Relaxed point defects in Ag4ZnSi2S7 (Cc)

Each is one defect in a periodic cell, named by the atoms that it adds and removes. Nearby atoms may have rearranged, and its site needn't be the most stable one. Unless it was free, the lattice is the bulk crystal's, which may come from another functional.

One S vacancy (Ag24S41Si12Zn6, charge +2), relaxed in r2SCAN:
83
Lattice="-0.7341 0 10.4294 8.5642 -9.8845 -0.0039 8.5642 9.8845 -0.0039" pbc="T T T"
Ag 8.569 -9.014 0.024
Ag 8.602 4.159 0.043
S 2.766 -2.272 0.395
S 11.323 1.06 0.418
S 11.304 -5.547 0.479
Ag 3.925 2.089 0.618
Ag 12.323 -1.232 0.921
Ag 12.339 5.334 0.912
S 6.617 -7.742 1.352
S 6.64 -1.142 1.377
S 6.596 5.479 1.41
S 10.33 -2.514 1.749
S 1.931 0.83 1.714
Zn 7.155 7.767 1.717
Zn 7.183 -5.491 1.778
Zn 7.243 1.114 1.795
S 10.344 4.109 1.842
Si 2.229 -1.226 2.105
Si 10.784 2.089 2.145
Si 10.725 -4.514 2.199
S 14.003 -0.933 2.744
S 5.443 2.377 2.655
S 5.464 -4.241 2.773
Si 5.793 -2.158 3.043
S 9.146 1.09 3.105
Si 14.372 1.149 3.051
Si 5.757 4.468 3.083
S 9.071 7.825 3.065
S 9.058 -5.41 3.195
S 12.47 2.057 3.648
Ag 9.525 -7.966 3.742
S 12.421 -4.538 3.697
S 3.851 -1.341 3.668
Ag 9.471 -1.445 3.779
Ag 9.294 5.342 3.766
Ag 3.904 1.109 4.192
S 7.164 -8.426 4.669
S 7.084 -1.63 4.671
Ag 12.979 -2.243 4.788
Ag 12.955 4.308 4.819
S 7.011 4.631 4.802
Ag 8.593 2.704 4.888
Ag 8.264 9.106 5.128
Ag 8.211 -3.93 5.151
S 10.988 -1.026 5.706
S 10.933 5.503 5.69
S 2.482 2.316 5.759
Ag 11.946 1.32 6.041
Ag 11.879 -5.195 6.094
Ag 3.37 -2.097 6.084
S 6.219 -5.49 6.582
S 14.789 -2.155 6.564
Zn 6.816 -7.758 6.91
Zn 7.094 -2.067 6.931
S 9.883 -4.039 7.032
S 1.42 -0.796 6.968
S 9.9 2.467 6.978
Zn 6.822 5.513 7.018
Si 10.393 -2.033 7.417
Si 1.754 1.22 7.363
Si 10.342 4.476 7.399
S 5.069 -2.493 7.881
S 13.629 0.933 7.873
S 4.912 4.333 8.062
Si 13.97 -1.137 8.249
S 8.679 -7.759 8.348
Si 5.341 -4.579 8.292
S 8.648 -1.15 8.328
S 8.675 5.403 8.39
S 3.535 0.997 8.809
S 12.05 -1.981 8.915
S 12.008 4.455 8.929
Ag 8.975 7.991 8.941
Ag 8.956 -5.223 9.003
Ag 8.979 1.388 8.973
Si 4.933 2.573 9.141
S 6.714 8.499 9.914
S 6.664 -4.753 9.955
Ag 4.188 -1.351 10.014
S 6.709 1.907 9.978
Ag 12.674 2.132 9.968
Ag 12.538 -4.161 10.152
Ag 7.863 -2.538 10.357

One S vacancy (Ag24S41Si12Zn6, charge -2), loosely relaxed in r2SCAN:
83
Lattice="-0.7341 0 10.4294 8.5642 -9.8845 -0.0039 8.5642 9.8845 -0.0039" pbc="T T T"
S 3.117 -2.044 0.273
S 11.379 -5.729 0.536
S 11.342 1.069 0.595
Ag 12.209 5.445 0.822
Ag 12.333 -1.258 0.931
S 15.126 2.16 1.327
S 6.701 -1.077 1.431
S 2.063 0.929 1.509
S 6.586 5.461 1.477
Zn 7.138 -5.448 1.71
Zn 7.144 7.733 1.718
S 10.368 -2.576 1.785
Zn 7.222 1.233 1.856
Si 2.373 -1.086 1.971
S 10.379 4.16 1.958
Si 10.778 -4.602 2.171
Si 10.742 2.121 2.291
S 5.419 -4.166 2.661
S 5.367 2.38 2.725
S 14.014 -0.919 2.774
S 9.207 7.846 2.859
Si 14.344 1.182 3.047
S 9.026 -5.437 3.105
Si 5.782 -2.086 3.053
Si 5.735 4.419 3.136
S 9.09 1.22 3.304
Ag 9.563 -7.965 3.504
S 3.898 -1.167 3.645
Ag 9.379 -1.386 3.728
S 12.467 2.084 3.737
S 12.381 -4.595 3.773
Ag 9.274 5.387 3.865
S 7.12 -8.388 4.649
Ag 4.369 -5.395 4.674
S 7.094 -1.917 4.735
Ag 13.004 -2.303 4.814
S 7.049 4.706 4.804
Ag 8.593 9.299 4.825
Ag 4.452 1.465 4.975
Ag 8.317 -4.125 5.175
Ag 7.885 2.349 5.435
S 10.947 -1.163 5.712
S 2.172 2.18 5.71
S 10.964 5.635 5.709
Ag 11.832 1.193 6.025
Ag 3.217 -1.809 6.097
Ag 3.416 4.295 6.257
S 6.105 -5.411 6.54
S 6.159 7.586 6.67
Zn 6.53 -7.743 6.838
S 6.138 1.034 6.835
Zn 6.779 -1.185 6.955
S 1.177 -0.715 7.011
S 9.94 2.538 6.963
S 9.97 -4.19 7.066
Zn 6.645 5.286 7.108
Si 10.374 -2.178 7.441
Si 10.362 4.543 7.372
Si 1.641 1.31 7.617
S 4.989 -2.356 7.891
S 13.462 0.809 7.903
S 5.051 3.941 8.134
S 8.295 -7.7 8.241
Si 5.338 -4.433 8.253
Si 13.896 -1.253 8.295
S 8.696 -1.2 8.347
S 8.688 5.467 8.331
Si 5.347 1.773 8.781
S 12.03 4.514 8.904
S 12.025 -2.162 8.986
Ag 9.146 1.316 8.957
Ag 9.01 -5.342 9.091
Ag 9.027 7.993 9.069
Ag 2.939 1.646 9.655
Ag 4.482 -0.613 9.779
S 6.666 -4.657 9.909
Ag 12.595 2.183 9.938
S 6.686 8.498 9.949
Ag 4.099 5.332 10.058
S 7.022 1.972 10.152
Ag 7.941 -9.053 10.336
Ag 7.887 -2.483 10.397
Ag 8.144 4.185 10.389

One S vacancy (Ag24S41Si12Zn6, charge +1, atomic moments summing to 0.6 μB), loosely relaxed in r2SCAN:
83
Lattice="-0.7341 0 10.4294 8.5642 -9.8845 -0.0039 8.5642 9.8845 -0.0039" pbc="T T T"
Ag 8.58 4.073 0.019
S 2.791 -2.286 0.412
S 11.314 1.057 0.394
S 11.275 -5.557 0.508
Ag 3.882 2.044 0.733
Ag 12.307 -1.222 0.922
Ag 12.361 5.321 0.912
S 6.62 -7.745 1.352
S 6.606 -1.126 1.384
S 6.568 5.447 1.385
S 1.886 0.802 1.721
Zn 7.251 1.167 1.728
Zn 7.135 7.729 1.717
Zn 7.184 -5.49 1.78
S 10.312 -2.498 1.778
S 10.348 4.098 1.809
Si 2.216 -1.238 2.108
Si 10.784 2.079 2.128
Si 10.718 -4.501 2.208
S 13.998 -0.929 2.743
S 5.474 -4.227 2.783
S 5.494 2.369 2.752
Si 5.769 -2.137 3.049
Si 14.361 1.156 3.048
S 9.134 1.111 3.09
Si 5.761 4.469 3.095
S 9.058 7.8 3.057
S 9.043 -5.395 3.206
S 12.458 2.059 3.647
Ag 9.491 -7.97 3.726
S 12.415 -4.534 3.701
S 3.828 -1.337 3.69
Ag 9.356 5.344 3.738
Ag 9.435 -1.414 3.805
Ag 3.965 1.11 4.295
S 7.138 -8.415 4.675
S 7.053 -1.602 4.684
Ag 12.986 -2.262 4.806
Ag 12.969 4.308 4.825
S 7.053 4.727 4.771
Ag 8.599 2.773 4.852
Ag 8.201 -3.905 5.148
Ag 8.273 9.134 5.084
S 10.994 -1.035 5.712
S 2.421 2.316 5.726
S 10.953 5.506 5.698
Ag 11.951 1.314 6.044
Ag 11.89 -5.224 6.093
Ag 3.375 -2.081 6.133
S 6.231 -5.487 6.593
S 14.802 -2.143 6.572
Zn 6.84 -7.764 6.938
Zn 7.068 -2.041 6.942
S 1.382 -0.814 6.943
S 9.881 -4.047 7.019
S 9.905 2.471 6.957
Zn 6.827 5.512 7.03
Si 10.397 -2.048 7.422
Si 1.822 1.186 7.374
Si 10.351 4.473 7.399
S 5.068 -2.486 7.932
S 13.634 0.922 7.882
S 5.012 4.302 7.919
S 8.719 -7.772 8.342
Si 5.349 -4.574 8.303
S 8.653 -1.159 8.328
Si 13.965 -1.156 8.257
S 8.698 5.396 8.397
S 3.636 0.984 8.634
S 12.049 -2.017 8.927
Ag 8.94 1.405 8.944
S 12.023 4.439 8.928
Ag 8.999 7.971 8.947
Ag 8.983 -5.24 8.994
Si 4.831 2.718 9.329
S 6.684 1.854 9.934
S 6.713 8.473 9.922
S 6.684 -4.753 9.958
Ag 12.566 -4.345 10.014
Ag 4.11 -1.108 10.038
Ag 12.68 2.113 9.973
Ag 7.875 -9.055 10.396
Ag 7.831 -2.507 10.389

One S vacancy (Ag24S41Si12Zn6, charge -1, atomic moments summing to 0.6 μB), relaxed in r2SCAN:
83
Lattice="-0.7341 0 10.4294 8.5642 -9.8845 -0.0039 8.5642 9.8845 -0.0039" pbc="T T T"
S 2.83 -2.275 0.334
S 11.389 -5.721 0.593
S 11.337 1.063 0.566
Ag 12.321 5.306 0.874
Ag 12.316 -1.259 0.975
S 15.156 2.151 1.332
S 6.57 5.49 1.43
S 6.676 -1.059 1.475
S 2.177 0.871 1.47
Zn 7.159 -5.476 1.734
Zn 7.122 7.75 1.73
S 10.331 -2.552 1.796
Zn 7.156 1.287 1.851
S 10.345 4.133 1.899
Si 2.331 -1.15 2.023
Si 10.766 -4.569 2.19
Si 10.731 2.105 2.262
S 5.453 -4.189 2.708
S 5.317 2.436 2.688
S 14.014 -0.891 2.798
S 9.142 7.894 2.949
S 9.039 -5.433 3.145
Si 5.765 -2.102 3.096
Si 14.34 1.211 3.05
Si 5.726 4.471 3.105
S 9.06 1.197 3.246
Ag 9.61 -7.952 3.427
S 3.874 -1.194 3.659
S 12.443 2.082 3.736
S 12.395 -4.518 3.77
Ag 9.352 -1.406 3.775
Ag 9.295 5.379 3.801
S 7.141 -8.303 4.638
Ag 4.398 -5.456 4.737
Ag 12.987 -2.236 4.838
S 7.063 -1.897 4.777
S 7.047 4.764 4.769
Ag 8.481 9.37 4.862
Ag 4.579 1.598 4.968
Ag 8.259 -4.13 5.209
Ag 8.06 2.474 5.289
S 10.931 -1.1 5.722
S 2.258 2.171 5.672
S 10.95 5.561 5.694
Ag 3.266 -1.942 6.057
Ag 11.884 1.229 6.064
Ag 11.924 -5.485 6.176
S 6.173 -5.436 6.557
S 6.187 7.683 6.651
S 6.18 1.129 6.828
Zn 6.669 -7.749 6.879
Zn 6.773 -1.111 7
S 1.23 -0.805 6.955
S 9.934 2.501 7.003
Zn 6.672 5.386 7.045
S 9.948 -4.138 7.084
Si 10.358 -2.122 7.442
Si 10.352 4.511 7.385
Si 1.69 1.203 7.473
S 5.005 -2.384 7.867
S 13.543 0.892 7.916
S 5.007 4.131 8.08
S 8.505 -7.684 8.262
Si 5.372 -4.464 8.258
Si 13.901 -1.188 8.289
S 8.663 5.422 8.335
S 8.68 -1.169 8.378
Si 5.286 2.015 8.622
S 12.046 4.51 8.894
Ag 8.918 7.937 8.95
S 12.016 -2.068 8.987
Ag 9.07 1.357 9.019
Ag 9.065 -5.247 9.155
Ag 3.104 1.262 9.565
S 6.688 -4.675 9.922
S 15.226 -1.339 9.962
Ag 12.607 2.204 9.984
Ag 12.563 -4.412 10.064
Ag 4.308 -1.401 10.079
S 6.866 1.935 10.1
Ag 8.112 -9.151 10.262
Ag 7.842 -2.457 10.416
Ag 8.026 4.134 10.393

One Ag vacancy (Ag23S42Si12Zn6, charge -1), loosely relaxed in r2SCAN:
83
Lattice="-0.7341 0 10.4294 8.5642 -9.8845 -0.0039 8.5642 9.8845 -0.0039" pbc="T T T"
S 2.791 -2.248 0.477
S 11.337 1.048 0.468
S 11.393 -5.756 0.605
Ag 12.304 -1.283 0.877
Ag 12.3 5.316 0.879
S 6.568 -1.12 1.369
S 15.153 2.163 1.361
S 6.57 5.476 1.372
S 1.981 0.869 1.719
Zn 7.156 7.726 1.741
Zn 7.161 -5.452 1.754
S 10.328 -2.549 1.768
Zn 7.048 1.181 1.756
S 10.297 4.089 1.774
Si 2.198 -1.142 2.146
Si 10.759 -4.571 2.164
Si 10.716 2.078 2.166
S 5.299 2.422 2.606
S 5.424 -4.207 2.714
S 13.985 -0.909 2.72
Si 14.319 1.179 3.048
Si 5.735 4.435 3.048
S 9.045 -5.432 3.147
Si 5.742 -2.112 3.056
S 9.021 1.156 3.1
S 9.075 7.787 3.092
Ag 9.383 -8.03 3.66
S 12.43 -4.494 3.706
Ag 9.365 -1.389 3.748
S 3.858 -1.233 3.713
S 12.406 2.062 3.684
Ag 9.365 5.242 3.768
S 7.075 -8.431 4.701
S 7.07 -1.886 4.715
Ag 4.471 1.166 4.691
S 7.065 4.731 4.707
Ag 4.441 -5.513 4.77
Ag 13.013 -2.217 4.791
Ag 8.252 2.514 5.128
Ag 8.291 9.136 5.106
Ag 8.29 -4.08 5.155
S 2.386 2.22 5.644
S 10.96 -1.074 5.682
S 10.975 5.531 5.685
Ag 11.913 -5.347 6.072
Ag 3.38 -2.029 6.104
Ag 11.929 1.252 6.081
S 6.221 -5.454 6.586
S 6.203 1.144 6.579
S 6.239 7.733 6.601
Zn 6.773 -1.121 6.943
Zn 6.808 -7.722 6.965
S 1.385 -0.794 7.002
S 9.946 2.496 7.007
Zn 6.774 5.444 6.953
S 9.936 -4.112 7.059
Si 10.371 -2.095 7.397
Si 1.85 1.219 7.388
Si 10.371 4.508 7.391
S 13.616 0.924 7.919
S 5.036 4.223 7.93
S 5.063 -2.372 7.952
S 8.706 -7.732 8.31
Si 5.405 -4.459 8.277
Si 13.957 -1.16 8.276
S 8.686 -1.149 8.329
Si 5.327 2.121 8.266
S 8.684 5.428 8.342
S 12.063 -2.082 8.91
S 12.06 4.531 8.902
S 3.434 1.301 8.955
Ag 8.974 1.395 9.01
Ag 9.004 7.975 9.01
Ag 9.13 -5.231 9.147
S 6.725 -4.736 9.928
S 6.663 1.853 9.915
S 6.703 8.527 9.947
Ag 12.529 -4.438 10.031
Ag 4.026 -0.988 9.978
Ag 12.631 2.222 9.988
Ag 7.907 -2.52 10.335
Ag 8.061 -9.1 10.373
Ag 7.827 4.077 10.358

One Zn vacancy (Ag24S42Si12Zn5, charge -2), relaxed in r2SCAN:
83
Lattice="-0.7341 0 10.4294 8.5642 -9.8845 -0.0039 8.5642 9.8845 -0.0039" pbc="T T T"
Ag 8.356 -2.356 0.096
S 2.812 -2.245 0.441
S 11.37 -5.577 0.484
S 11.337 1.072 0.47
Ag 12.286 -1.232 0.906
Ag 3.945 2.011 0.907
Ag 12.307 5.311 0.903
S 6.631 -7.751 1.37
S 6.576 -1.108 1.435
S 6.58 5.492 1.386
Zn 7.137 -5.463 1.734
S 1.848 0.8 1.74
S 10.312 -2.513 1.767
S 10.318 4.069 1.759
Zn 7.156 7.717 1.758
Si 10.761 -4.506 2.162
Si 2.23 -1.22 2.155
Si 10.687 2.042 2.216
S 14.006 -0.91 2.736
S 5.622 2.417 2.688
S 5.412 -4.288 2.762
Si 5.785 -2.179 3.013
S 9.067 -5.454 3.091
S 9.07 1.174 3.143
Si 14.348 1.177 3.069
Si 5.749 4.438 3.071
S 9.094 7.748 3.093
Ag 9.398 -7.996 3.715
S 12.424 -4.465 3.678
S 3.878 -1.257 3.677
Ag 9.331 -1.284 3.72
S 12.472 2.074 3.682
Ag 9.373 5.167 3.747
Ag 4.484 1.21 4.593
S 7.11 -8.463 4.727
S 7.063 -1.957 4.731
S 7.075 4.795 4.728
Ag 12.972 -2.168 4.806
Ag 12.969 4.335 4.837
Ag 8.379 -4.064 5.092
Ag 8.258 2.525 5.101
Ag 8.328 9.105 5.098
S 2.415 2.206 5.644
S 10.925 -1.045 5.712
S 10.932 5.514 5.709
Ag 11.918 -5.338 6.016
Ag 3.396 -2.053 6.058
Ag 11.901 1.3 6.059
S 6.213 1.116 6.498
S 6.228 -5.461 6.594
S 14.782 -2.138 6.599
Zn 6.79 -1.131 6.943
Zn 6.782 -7.727 6.97
S 9.962 -4.104 7.037
S 1.396 -0.826 7.001
Zn 6.784 5.459 6.962
S 9.91 2.477 7.067
Si 10.352 -2.079 7.42
Si 1.835 1.193 7.367
Si 10.339 4.487 7.421
S 5.048 -2.385 7.938
S 13.596 0.929 7.926
S 5.038 4.209 7.857
Si 5.449 2.119 8.219
S 8.705 -7.753 8.304
Si 5.387 -4.468 8.274
Si 13.938 -1.156 8.279
S 8.662 -1.197 8.386
S 8.659 5.404 8.388
S 3.487 1.253 8.842
S 12.053 -2.068 8.931
S 12.05 4.53 8.913
Ag 9.014 -5.191 9.049
Ag 8.989 7.943 8.997
Ag 8.849 1.395 9.085
S 6.708 -4.739 9.923
S 6.529 1.803 9.949
S 6.693 8.494 9.943
Ag 12.629 2.23 10.022
Ag 4.11 5.449 9.964
Ag 4.112 -0.979 10.056
Ag 7.962 -9.102 10.333
Ag 7.783 3.949 10.397

One Zn vacancy (Ag24S42Si12Zn5, charge -1, atomic moments summing to 0.8 μB), loosely relaxed in r2SCAN:
83
Lattice="-0.7341 0 10.4294 8.5642 -9.8845 -0.0039 8.5642 9.8845 -0.0039" pbc="T T T"
Ag 8.328 -2.33 0.111
S 2.846 -2.252 0.449
S 11.322 1.075 0.448
S 11.395 -5.539 0.494
Ag 12.288 -1.225 0.902
Ag 3.981 2.05 0.854
Ag 12.274 5.289 0.919
S 6.635 -7.75 1.363
S 6.584 5.485 1.396
S 6.557 -1.085 1.452
Zn 7.139 -5.463 1.732
S 1.886 0.799 1.735
Zn 7.154 7.722 1.74
S 10.297 -2.492 1.768
S 10.284 4.055 1.769
Si 10.761 -4.489 2.181
Si 2.244 -1.222 2.161
Si 10.714 2.036 2.206
S 14.004 -0.913 2.727
S 5.577 2.421 2.705
S 5.407 -4.291 2.76
Si 5.768 -2.182 3.023
S 9.07 -5.444 3.097
S 9.067 1.146 3.096
Si 14.358 1.173 3.06
Si 5.732 4.456 3.079
S 9.097 7.745 3.077
Ag 9.411 -7.997 3.699
S 12.421 -4.438 3.7
S 3.874 -1.255 3.697
S 12.471 2.067 3.675
Ag 9.34 -1.286 3.752
Ag 9.359 5.174 3.753
Ag 4.488 1.228 4.63
S 7.116 -8.461 4.717
S 7.067 -1.96 4.727
S 7.067 4.766 4.735
Ag 12.983 -2.156 4.815
Ag 12.979 4.33 4.841
Ag 8.259 2.491 5.034
Ag 8.364 -4.075 5.112
Ag 8.341 9.112 5.082
S 2.403 2.201 5.647
S 10.932 -1.039 5.72
S 10.932 5.506 5.7
Ag 11.9 -5.344 6.027
Ag 3.387 -2.063 6.067
Ag 11.894 1.306 6.072
S 6.22 1.113 6.504
S 6.232 -5.466 6.597
S 14.791 -2.145 6.6
Zn 6.786 -1.144 6.945
Zn 6.786 -7.733 6.961
S 1.382 -0.837 7.007
S 9.882 2.479 7.036
Zn 6.786 5.461 6.972
S 9.958 -4.098 7.051
Si 10.353 -2.076 7.432
Si 1.818 1.184 7.366
Si 10.344 4.486 7.417
S 5.045 -2.389 7.936
S 13.599 0.93 7.921
S 5.035 4.206 7.861
Si 5.445 2.118 8.219
S 8.699 -7.765 8.314
Si 5.392 -4.471 8.278
Si 13.943 -1.154 8.274
S 8.659 -1.189 8.389
S 8.667 5.403 8.392
S 3.483 1.235 8.838
S 12.057 -2.061 8.934
S 12.048 4.522 8.911
Ag 8.834 1.393 9.041
Ag 9.014 7.936 9.024
Ag 9.02 -5.229 9.055
S 6.716 -4.722 9.928
S 6.702 8.494 9.935
Ag 4.136 -0.969 10.044
S 6.523 1.803 9.954
Ag 12.635 2.218 10.021
Ag 4.133 5.471 9.951
Ag 7.974 -9.108 10.353
Ag 7.768 3.962 10.372

One Si vacancy (Ag24S42Si11Zn6, charge -4), relaxed in r2SCAN:
83
Lattice="-0.7341 0 10.4294 8.5642 -9.8845 -0.0039 8.5642 9.8845 -0.0039" pbc="T T T"
Ag 8.466 -2.356 0.023
S 2.881 -2.207 0.442
S 11.249 1.075 0.43
S 11.407 -5.516 0.471
Ag 4.029 2.055 0.736
Ag 12.258 -1.21 0.85
Ag 12.2 5.277 0.817
S 15.154 2.131 1.327
S 6.565 -1.117 1.439
S 6.538 5.489 1.43
Zn 7.157 -5.47 1.69
S 10.219 4.071 1.741
Zn 7.118 7.712 1.732
S 10.305 -2.488 1.819
S 1.889 0.809 1.756
Zn 7.355 1.318 1.829
Si 10.777 -4.499 2.158
Si 2.239 -1.217 2.151
Si 10.714 2.086 2.164
S 5.369 -4.303 2.628
S 13.963 -0.897 2.717
S 5.432 2.406 2.837
S 9.075 -5.492 3.034
Si 5.756 -2.218 3.028
Si 14.314 1.186 3.031
S 9.079 7.742 3.04
Si 5.772 4.472 3.128
S 9.145 1.188 3.295
Ag 9.432 -8.066 3.748
S 12.389 -4.541 3.727
S 3.858 -1.317 3.702
S 12.437 2.099 3.657
Ag 9.26 -1.38 3.817
Ag 9.399 5.141 3.816
S 7.062 -8.389 4.676
S 7.043 -2.187 4.708
S 7.103 4.794 4.749
Ag 4.436 -5.458 4.754
Ag 12.969 -2.297 4.821
Ag 8.318 9.169 4.998
Ag 8.382 -4.279 5.131
Ag 4.434 1.025 5.057
Ag 8.011 2.401 5.332
S 10.952 -1.083 5.696
S 2.311 2.252 5.711
S 11.004 5.592 5.711
Ag 11.849 1.281 6.028
Ag 3.416 -1.894 6.231
Ag 3.567 4.471 6.196
S 14.825 -1.971 6.539
S 6.345 1.044 6.543
S 6.204 -5.466 6.584
Zn 6.859 -1.056 6.847
Zn 6.72 -7.742 6.947
S 10.029 -4.132 6.997
S 1.291 -0.791 6.958
Zn 6.675 5.627 7.009
S 9.948 2.532 7.061
Si 10.383 -2.113 7.426
Si 10.372 4.542 7.401
Si 1.814 1.201 7.478
S 13.53 0.952 7.922
S 5.268 4.213 7.882
S 5.148 -2.36 7.984
S 8.577 -7.767 8.303
Si 5.422 -4.431 8.278
Si 13.935 -1.12 8.259
S 8.713 -1.214 8.368
S 8.729 5.481 8.357
S 3.435 1.346 8.76
S 12.081 -2.063 8.903
Ag 8.616 1.422 8.892
S 12.1 4.527 8.893
Ag 9.08 -5.294 8.974
Ag 9.043 7.979 9.015
Ag 4.257 5.165 9.849
S 6.771 -4.713 9.915
S 6.69 8.5 9.929
Ag 4.084 -0.695 10.015
Ag 12.564 2.23 10.019
S 6.515 1.751 10.121
Ag 7.718 3.893 10.106
Ag 8.058 -9.153 10.324

One Si vacancy (Ag24S42Si11Zn6, charge -3, atomic moments summing to 0.8 μB), loosely relaxed in r2SCAN:
83
Lattice="-0.7341 0 10.4294 8.5642 -9.8845 -0.0039 8.5642 9.8845 -0.0039" pbc="T T T"
Ag 8.615 -2.47 0.046
S 11.116 1.108 0.301
S 11.381 -5.577 0.516
S 2.925 -2.198 0.46
Ag 4.145 2.036 0.728
Ag 12.222 -1.085 0.829
Ag 12.103 5.245 0.847
S 15.132 2.149 1.292
S 6.486 5.493 1.435
S 6.606 -1.159 1.454
S 10.077 4.048 1.65
Zn 7.152 -5.456 1.682
S 1.93 0.822 1.739
Zn 7.126 7.713 1.728
S 10.374 -2.499 1.862
Zn 7.298 1.186 1.895
Si 10.656 2.086 2.077
Si 10.797 -4.523 2.202
Si 2.27 -1.202 2.163
S 5.348 -4.304 2.602
S 13.95 -0.879 2.674
S 5.447 2.391 2.902
Si 5.732 -2.228 3.043
Si 14.289 1.205 2.998
S 9.096 7.747 3.03
S 9.052 -5.464 3.057
Si 5.759 4.483 3.151
S 9.165 1.124 3.262
S 12.399 2.128 3.572
Ag 9.353 -8.031 3.65
S 3.884 -1.268 3.721
S 12.378 -4.596 3.806
Ag 9.425 5.118 3.784
Ag 9.256 -1.458 3.861
S 7.022 -8.371 4.658
Ag 4.464 -5.438 4.738
Ag 12.985 -2.263 4.727
S 7.032 -2.229 4.727
S 7.098 4.847 4.769
Ag 8.322 9.214 4.946
Ag 8.435 -4.293 5.212
Ag 8.228 2.578 5.186
Ag 4.557 1.44 5.492
S 10.966 -1.102 5.698
S 2.224 2.181 5.686
S 11.005 5.564 5.7
Ag 11.866 1.273 5.921
Ag 3.369 -1.916 6.191
S 14.799 -1.947 6.516
S 6.685 1.053 6.541
Ag 3.636 4.103 6.462
S 6.215 -5.448 6.582
Zn 6.879 -1.137 6.848
Zn 6.692 -7.729 6.95
S 10.161 -4.186 7.001
S 1.239 -0.839 6.958
Zn 6.716 5.71 7.005
S 10.009 2.517 7.09
Si 10.425 -2.144 7.425
Si 10.411 4.538 7.419
Si 1.754 1.142 7.491
S 13.501 0.957 7.899
S 5.122 -2.336 7.961
S 5.407 4.311 8.091
S 8.553 -7.787 8.317
Si 5.432 -4.412 8.276
Si 13.934 -1.107 8.253
S 8.732 -1.294 8.37
S 8.766 5.503 8.356
S 3.408 1.293 8.745
Ag 8.337 1.46 8.658
S 12.084 -2.041 8.932
S 12.119 4.552 8.907
Ag 9.108 -5.32 8.953
Ag 9.058 8.014 9.094
S 6.788 -4.712 9.9
Ag 7.477 3.928 9.867
Ag 4.074 5.356 9.865
S 6.688 8.501 9.92
Ag 4.152 -0.761 9.978
Ag 12.525 2.169 10.008
S 6.447 1.737 10.175
Ag 8.008 -9.129 10.385

One interstitial S atom (Ag24S43Si12Zn6, charge -2), loosely relaxed in r2SCAN:
85
Lattice="-0.7341 0 10.4294 8.5642 -9.8845 -0.0039 8.5642 9.8845 -0.0039" pbc="T T T"
Ag 8.468 4.099 0.073
S 11.549 1.068 0.35
S 11.023 -5.413 0.446
Ag 11.951 -1.436 0.505
S 2.708 -2.327 0.573
Ag 12.51 5.262 0.705
Ag 3.713 2.413 1.09
S 8.197 -3.464 1.218
S 6.165 -0.955 1.4
S 6.689 -7.612 1.536
S 6.611 5.447 1.518
Zn 7.143 1.11 1.75
S 10.448 4.025 1.655
S 1.804 0.815 1.787
Zn 7.114 7.735 1.781
Si 10.018 -4.248 1.923
Zn 7.198 -5.378 2.15
Si 10.865 2.013 2.073
Si 2.157 -1.194 2.23
S 11.075 -2.527 2.449
S 13.957 -0.839 2.567
S 5.254 -4.156 2.779
S 5.548 2.401 2.772
S 9.16 1.042 2.938
Si 5.593 -2.057 3.084
Si 14.398 1.152 3.106
S 9.017 7.771 3.144
Si 5.868 4.47 3.324
S 9.169 -5.522 3.456
Ag 9.575 5.249 3.569
S 12.43 2 3.678
Ag 9.382 -8.101 3.845
Ag 9.304 -1.425 3.782
S 3.719 -1.259 3.858
S 12.629 -4.756 4.01
Ag 13.208 -2.353 4.577
Ag 12.508 4.393 4.615
S 7.023 -1.801 4.667
Ag 4.444 1.139 4.679
S 15.648 1.271 4.815
Ag 8.575 2.478 4.848
S 7.373 4.668 4.819
Ag 8.11 -4.028 5.191
Ag 8.344 8.99 5.257
S 11.215 -1.068 5.555
S 2.438 2.199 5.763
S 10.775 5.753 5.759
S 6.024 -5.513 6.173
Ag 11.9 1.281 6.196
Ag 11.964 -5.389 6.337
Ag 3.566 -2.05 6.398
S 6.132 1.151 6.636
S 6.307 7.69 6.579
Zn 6.796 -1.088 6.888
Zn 6.798 -7.604 6.983
S 9.93 -4.023 6.953
S 9.905 2.554 6.954
Zn 6.762 5.381 6.97
S 1.474 -0.843 7.107
Si 10.517 -2.035 7.223
Si 10.255 4.572 7.388
Si 1.839 1.187 7.463
S 13.671 0.906 7.934
Si 5.402 -4.694 8.023
S 5.334 -2.52 8.049
S 8.887 -0.876 8.012
S 5.078 4.209 8.149
Si 14.03 -1.176 8.234
S 8.707 -7.759 8.332
Si 5.355 2.1 8.358
S 8.595 5.395 8.444
S 11.967 4.577 8.745
S 12.147 -2.178 8.769
Ag 8.774 -5.03 8.865
Ag 8.998 7.918 9.036
S 3.45 1.265 9.051
Ag 9.058 1.615 9.1
S 6.452 -5.669 9.475
Ag 8.294 -2.277 9.823
Ag 3.882 -1.216 9.774
S 6.732 1.787 9.958
Ag 12.871 2.319 10.02
S 6.714 8.477 9.952
Ag 12.5 -4.438 10.342
Ag 7.882 -9.052 10.381
